Relaxed surfaces of AlAuPt2 (P4/mmm)

Miller indices refer to the conventional cell with roughly a = 2.9 Å, c = 7.4 Å. A slab's termination, or an adsorbate's site, needn't be the most stable one. Unless it was free, the lattice is the bulk crystal's, which may come from another functional.

A (001) slab (AlAuPt2), relaxed in RPBE with the first 2 atoms held:
4
Lattice="2.9294 0 0 0 2.9294 0 0 0 19.5454" pbc="T T F"
Pt 1.465 1.465 5.9
Al 0 0 7.456
Pt 1.465 1.465 9.109
Au 0 0 11.212

A (001) slab with F added as an adsorbate (Al4Au4FPt8), relaxed in RPBE with the first 8 atoms held:
17
Lattice="5.8588 0 0 0 5.8588 0 0 0 19.5454" pbc="T T F"
Au 0 0 5.878
Au 2.929 0 5.878
Au 0 2.929 5.878
Au 2.929 2.929 5.878
Pt 1.465 1.465 7.993
Pt 4.394 1.465 7.993
Pt 1.465 4.394 7.993
Pt 4.394 4.394 7.993
Al 2.955 2.955 9.609
Al 5.834 2.956 9.609
Al 2.956 5.834 9.609
Al 5.833 5.833 9.61
Pt 1.466 1.466 11.068
Pt 4.395 1.465 11.142
Pt 1.465 4.395 11.142
Pt 4.394 4.394 11.196
F 1.485 1.485 13.066

A (001) slab with F added as an adsorbate (Al4Au4FPt8), relaxed in RPBE with the first 8 atoms held:
17
Lattice="5.8588 0 0 0 5.8588 0 0 0 19.5454" pbc="T T F"
Au 0 0 5.878
Au 2.929 0 5.878
Au 0 2.929 5.878
Au 2.929 2.929 5.878
Pt 1.465 1.465 7.993
Pt 4.394 1.465 7.993
Pt 1.465 4.394 7.993
Pt 4.394 4.394 7.993
Al 2.947 0 9.612
Al 5.841 0 9.612
Al 0.013 2.929 9.643
Al 2.916 2.929 9.643
Pt 1.465 1.452 11.183
Pt 4.394 1.468 11.172
Pt 1.465 4.407 11.183
Pt 4.394 4.391 11.172
F 1.465 0 12.918

A (001) slab with F added as an adsorbate (Al4Au4FPt8), relaxed in RPBE with the first 8 atoms held:
17
Lattice="5.8588 0 0 0 5.8588 0 0 0 19.5454" pbc="T T F"
Pt 1.465 1.465 5.9
Pt 4.394 1.465 5.9
Pt 1.465 4.394 5.9
Pt 4.394 4.394 5.9
Al 0 0 7.456
Al 2.929 0 7.456
Al 0 2.929 7.456
Al 2.929 2.929 7.456
Pt 1.466 1.465 9.094
Pt 4.395 1.465 9.094
Pt 1.448 4.394 9.113
Pt 4.418 4.394 9.115
Au 2.928 2.931 11.165
Au 5.856 3.016 11.244
Au 5.856 5.772 11.244
Au 2.928 5.858 11.165
F 0.018 1.465 12.862
